Relaxed structures from a DFT study of the gas-phase ligand exchange MoCl4 + AlI3 → MoCl3I + AlClI2

They can include metastable forms and fragments. Learned potentials proposed many of the starting structures.

A free molecule (3 Cl, 1 I and 1 Mo atoms, triplet), relaxed in ωB97X-D3(BJ):
5
pbc="F F F"
Mo 0.062 0.02 0.097
Cl -0.122 2.18 0.577
Cl 2.164 -0.553 -0.333
Cl -0.829 -1.25 1.685
I -1.274 -0.397 -2.025

A free molecule (3 Cl, 1 I and 1 Mo atoms, singlet), relaxed in ωB97X-D3(BJ):
5
pbc="F F F"
Mo 0.021 -0.114 -0.016
Cl 2.126 -0.477 0.581
Cl -1.417 -1.199 1.279
Cl -0.34 -0.579 -2.155
I -0.39 2.368 0.31

The products' complex (1 Al, 4 Cl, 3 I and 1 Mo atoms, triplet), relaxed in ωB97X-D3(BJ):
9
pbc="F F F"
Mo -0.105 -1.154 0.915
Cl -1.081 -0.538 -1.152
Cl -0.715 -3.3 0.585
Cl -0.938 -0.91 2.956
Cl 0.318 1.373 1.032
Al -0.077 1.52 -1.117
I 2.395 -1.516 0.859
I -1.766 3.193 -1.647
I 1.969 1.332 -2.431

An intermediate (1 Al, 4 Cl, 3 I and 1 Mo atoms, triplet), relaxed in ωB97X-D3(BJ):
9
pbc="F F F"
Mo 0.997 -0.991 -0.655
Cl 2.421 -0.137 -2.132
Cl 1.762 -1.58 1.337
Cl 0.853 -3.056 -1.558
Cl 0.903 1.417 0.262
Al -1.229 1.329 0.746
I -1.619 0.47 2.997
I -1.621 -0.701 -0.892
I -2.468 3.248 -0.105

An intermediate (1 Al, 4 Cl, 3 I and 1 Mo atoms, triplet), relaxed in ωB97X-D3(BJ):
9
pbc="F F F"
Mo 0.892 1.152 -0.361
Cl 3.007 1.371 0.273
Cl -0.926 0.716 1.093
Cl 0.598 0.917 -2.537
Cl 0.369 3.356 -0.243
Al -1.098 -1.517 0.588
I -2.631 -1.649 -1.306
I -1.532 -2.711 2.667
I 1.321 -1.635 -0.174
